Relaxed point defects in Y3Ni2Sc3 (Pmc21)

Each is one defect in a periodic cell, named by the atoms that it adds and removes. Nearby atoms may have rearranged, and its site needn't be the most stable one. Unless it was free, the lattice is the bulk crystal's, which may come from another functional.

One interstitial H atom (HNi8Sc12Y12, net moment 2.1 μB), relaxed in r2SCAN with the lattice free:
33
Lattice="-0.0438 -6.076 -6.5978 -9.3519 6.0061 0.0035 -18.6005 24.1784 -0.0063" pbc="T T T"
Y -9.339 3.614 -6.379
Y -18.666 15.707 -6.413
Ni -13.995 7.75 -5.97
Ni -23.3 19.832 -5.987
Y -7.515 0.347 -5.502
Y -11.209 6.413 -5.53
Y -16.841 12.454 -5.481
Y -20.486 18.525 -5.53
Sc -6.286 3.34 -4.553
Sc -15.58 15.444 -4.542
Sc -21.73 21.497 -4.546
Sc -12.418 9.416 -4.446
Ni -9.364 4.873 -4.062
Ni -18.534 17.039 -4.093
Sc -4.7 0.686 -3.56
Sc -13.98 12.809 -3.567
Y -9.403 8.442 -3.105
Y -18.622 20.471 -3.121
H -11.286 9.476 -2.709
Ni -14.179 10.313 -2.69
Ni -23.341 22.341 -2.672
Y -11.124 11.626 -2.254
Y -1.863 -0.444 -2.207
Y -7.501 5.603 -2.21
Y -16.76 17.693 -2.178
Sc -3.071 2.661 -1.274
Sc -15.561 14.681 -1.223
Sc -12.362 14.738 -1.239
Sc -24.874 26.787 -1.227
Ni -9.367 7.135 -0.771
Ni -18.652 19.225 -0.769
Sc -4.656 5.296 -0.284
Sc -13.946 17.376 -0.239
